Relaxed structures: Pm-3m NbIr3(110) on Cc Cu2GeSe3(010)

2 cells of NbIr3(110) on 1 of Cu2GeSe3(010), with [1-1-1] along [100]; the film is strained by +1.2% and +0.3% in the plane and −0.2% along its normal. The learned potential PET-MAD placed the film on the substrate, for up to three pairs of terminations. DFT then relaxed up to 6 Å on each side of the interface, with the rest of the substrate held and the rest of the film rigid, and the same atoms of each slab alone.

The interface (16 Cu, 8 Ge, 30 Ir, 10 Nb and 24 Se atoms), relaxed in r2SCAN+rVV10:
88
Lattice="6.7544 0 0 2.2289 6.4211 0 0 0 50.4" pbc="T T F"
Se 4.342 0.842 7.326
Se 2.066 3.983 7.42
Ge 4.053 3.005 8.09
Cu 8.474 6.187 8.218
Cu 3.401 0.118 9.419
Cu 7.79 3.293 9.496
Se 5.524 4.112 9.528
Se 1.08 0.874 9.565
Ge 6.646 0.155 11.465
Se 4.372 0.816 11.505
Cu 4.47 3.204 11.491
Se 2.186 4.075 11.49
Cu 3.364 0 13.503
Se 1.094 0.86 13.495
Ge 7.739 3.352 13.519
Se 5.472 4.036 13.493
Cu 6.667 0.034 15.409
Se 4.432 0.865 15.449
Se 2.169 4.075 15.437
Cu 4.404 3.244 15.476
Ge 3.247 0.141 17.366
Se 0.981 0.826 17.392
Cu 7.855 3.211 17.383
Se 5.585 4.07 17.391
Cu 6.741 0 19.394
Se 4.471 0.86 19.386
Ge 4.362 3.352 19.411
Se 2.095 4.036 19.385
Cu 3.29 0.034 21.301
Se 1.054 0.865 21.34
Se 5.546 4.075 21.328
Cu 7.782 3.244 21.368
Ge 6.624 0.141 23.258
Se 4.358 0.826 23.284
Cu 4.478 3.211 23.274
Se 2.208 4.07 23.282
Se 5.484 4.09 25.212
Cu 3.377 0.031 25.305
Se 1.116 0.848 25.256
Ge 7.739 3.356 25.332
Cu 4.288 3.152 26.982
Cu 8.75 6.355 26.967
Se 4.4 0.848 27.298
Se 2.086 4.001 27.331
Se 1.05 0.677 28.975
Se 5.363 4.136 28.983
Cu 7.514 3.065 29.309
Ge 4.346 0.794 29.779
Ir 6.578 0.055 30.941
Ir 2.181 1.602 30.939
Ir 4.389 3.159 30.941
Ir 6.616 4.9 30.939
Nb 6.628 2.427 32.237
Ir 2.119 4.032 32.258
Nb 4.332 5.614 32.251
Ir 4.364 0.809 32.375
Ir 6.634 0.018 33.66
Ir 2.113 1.611 33.65
Ir 4.37 3.229 33.659
Ir 6.603 4.826 33.651
Nb 2.108 4.025 34.947
Nb 4.372 0.815 35.008
Ir 6.618 2.42 34.999
Ir 4.357 5.631 34.998
Ir 6.627 0.013 36.373
Ir 2.118 1.618 36.371
Ir 4.365 3.223 36.373
Ir 6.61 4.828 36.371
Ir 4.371 0.816 37.744
Nb 6.618 2.42 37.744
Ir 2.108 4.026 37.744
Nb 4.356 5.631 37.744
Ir 6.63 0.012 39.116
Ir 2.118 1.615 39.117
Ir 4.367 3.222 39.116
Ir 6.61 4.826 39.117
Nb 4.372 0.813 40.484
Ir 6.617 2.419 40.5
Nb 2.11 4.024 40.484
Ir 4.354 5.63 40.5
Ir 6.639 0.017 41.94
Ir 2.113 1.61 41.938
Ir 4.376 3.227 41.94
Ir 6.605 4.82 41.938
Ir 4.375 0.813 43.068
Nb 6.624 2.418 43.078
Ir 2.113 4.023 43.068
Nb 4.361 5.629 43.078

The strained slab of Pm-3m NbIr3(110) alone (30 Ir and 10 Nb atoms), relaxed in r2SCAN+rVV10:
40
Lattice="6.7544 0 0 2.2289 6.4211 0 0 0 25.6" pbc="T T F"
Ir 6.646 0.029 6.773
Ir 2.086 1.602 6.773
Ir 4.383 3.24 6.773
Ir 6.577 4.813 6.773
Nb 6.612 2.421 7.935
Nb 4.349 5.632 7.936
Ir 4.366 0.815 8.052
Ir 2.103 4.026 8.052
Ir 6.615 0.01 9.411
Ir 2.116 1.621 9.411
Ir 4.353 3.22 9.411
Ir 6.608 4.831 9.411
Nb 4.366 0.816 10.736
Nb 2.103 4.027 10.736
Ir 6.611 2.42 10.764
Ir 4.348 5.631 10.764
Ir 6.62 0.013 12.119
Ir 2.111 1.618 12.117
Ir 4.357 3.224 12.119
Ir 6.603 4.829 12.117
Ir 4.364 0.816 13.49
Nb 6.611 2.42 13.49
Ir 2.101 4.027 13.49
Nb 4.348 5.631 13.49
Ir 6.623 0.012 14.862
Ir 2.111 1.615 14.862
Ir 4.36 3.223 14.862
Ir 6.603 4.826 14.862
Nb 4.365 0.814 16.23
Ir 6.61 2.42 16.245
Nb 2.103 4.024 16.23
Ir 4.347 5.63 16.245
Ir 6.632 0.017 17.686
Ir 2.106 1.61 17.683
Ir 4.369 3.228 17.686
Ir 6.598 4.821 17.683
Ir 4.368 0.813 18.813
Nb 6.617 2.419 18.824
Ir 2.106 4.024 18.813
Nb 4.354 5.629 18.824

The interface (16 Cu, 8 Ge, 30 Ir, 10 Nb and 24 Se atoms), relaxed in r2SCAN+rVV10:
88
Lattice="6.7544 0 0 2.2289 6.4211 0 0 0 50.4" pbc="T T F"
Se 4.342 0.842 7.315
Se 2.066 3.983 7.41
Ge 4.053 3.005 8.08
Cu 8.474 6.187 8.207
Cu 3.401 0.118 9.409
Cu 7.79 3.293 9.486
Se 5.524 4.112 9.518
Se 1.08 0.874 9.554
Ge 6.646 0.155 11.455
Se 4.372 0.816 11.495
Cu 4.47 3.204 11.481
Se 2.186 4.075 11.479
Cu 3.364 0 13.492
Se 1.094 0.86 13.484
Ge 7.739 3.352 13.509
Se 5.472 4.036 13.483
Cu 6.667 0.034 15.398
Se 4.432 0.865 15.438
Se 2.169 4.075 15.426
Cu 4.404 3.244 15.466
Ge 3.247 0.141 17.356
Se 0.981 0.826 17.382
Cu 7.855 3.211 17.372
Se 5.585 4.07 17.38
Cu 6.741 0 19.384
Se 4.471 0.86 19.375
Ge 4.362 3.352 19.4
Se 2.095 4.036 19.374
Cu 3.29 0.034 21.29
Se 1.054 0.865 21.33
Se 5.546 4.075 21.317
Cu 7.782 3.244 21.357
Ge 6.624 0.141 23.247
Se 4.358 0.826 23.273
Cu 4.478 3.211 23.264
Se 2.208 4.07 23.272
Se 1.111 0.873 25.234
Se 5.511 4.061 25.189
Cu 3.351 0 25.265
Ge 7.769 3.37 25.345
Cu 6.499 0.038 26.965
Cu 4.353 3.085 26.957
Se 4.306 0.785 27.29
Se 2.254 4.133 27.262
Se 0.735 1.057 28.953
Se 5.542 3.83 28.952
Cu 1.79 3.802 29.621
Ge 3.902 0.486 29.729
Ir 2.146 1.632 30.939
Ir 6.624 4.866 30.945
Nb 4.325 3.232 31.03
Nb 8.845 6.417 31.023
Ir 4.394 0.843 32.309
Ir 2.106 4.042 32.283
Ir 4.35 5.642 32.302
Ir 6.62 2.436 32.352
Ir 6.627 0.022 33.699
Nb 2.103 1.626 33.675
Ir 4.36 3.237 33.702
Nb 6.599 4.828 33.679
Ir 4.36 0.819 35.061
Ir 6.609 2.427 35.058
Ir 2.097 4.03 35.05
Ir 4.351 5.64 35.056
Nb 6.619 0.019 36.428
Ir 2.108 1.625 36.429
Nb 4.356 3.229 36.428
Ir 6.6 4.836 36.429
Ir 4.365 0.822 37.799
Ir 6.611 2.427 37.801
Ir 2.102 4.032 37.799
Ir 4.348 5.638 37.801
Ir 6.618 0.019 39.159
Nb 2.11 1.625 39.195
Ir 4.355 3.23 39.159
Nb 6.602 4.836 39.195
Ir 4.37 0.822 40.522
Ir 6.607 2.422 40.524
Ir 2.107 4.033 40.522
Ir 4.344 5.633 40.524
Ir 2.113 1.624 41.875
Ir 6.604 4.835 41.875
Nb 6.62 0.022 41.996
Nb 4.358 3.232 41.996
Ir 4.384 0.829 43.141
Ir 6.597 2.416 43.144
Ir 2.121 4.04 43.141
Ir 4.334 5.626 43.144

The strained slab of Pm-3m NbIr3(110) alone (30 Ir and 10 Nb atoms), relaxed in r2SCAN+rVV10:
40
Lattice="6.7544 0 0 2.2289 6.4211 0 0 0 25.6" pbc="T T F"
Nb 6.619 0.029 6.803
Ir 2.109 1.634 6.781
Nb 4.357 3.24 6.803
Ir 6.601 4.844 6.781
Ir 4.365 0.832 7.901
Ir 6.609 2.436 7.901
Ir 2.102 4.042 7.901
Ir 4.346 5.647 7.901
Ir 6.618 0.029 9.346
Ir 4.355 3.239 9.346
Nb 2.11 1.634 9.377
Nb 6.601 4.845 9.377
Ir 4.362 0.829 10.735
Ir 6.611 2.439 10.735
Ir 2.1 4.039 10.735
Ir 4.348 5.65 10.735
Nb 6.619 0.028 12.111
Ir 2.108 1.635 12.111
Nb 4.356 3.239 12.111
Ir 6.6 4.845 12.111
Ir 4.365 0.831 13.482
Ir 6.611 2.437 13.484
Ir 2.102 4.042 13.482
Ir 4.348 5.647 13.484
Ir 6.618 0.029 14.841
Ir 4.355 3.239 14.841
Nb 2.11 1.635 14.877
Nb 6.602 4.846 14.877
Ir 4.37 0.832 16.204
Ir 6.607 2.432 16.206
Ir 2.107 4.042 16.204
Ir 4.344 5.642 16.206
Ir 2.113 1.634 17.558
Ir 6.604 4.844 17.558
Nb 6.62 0.032 17.678
Nb 4.358 3.242 17.678
Ir 4.384 0.839 18.823
Ir 6.597 2.425 18.826
Ir 2.121 4.05 18.823
Ir 4.334 5.636 18.826
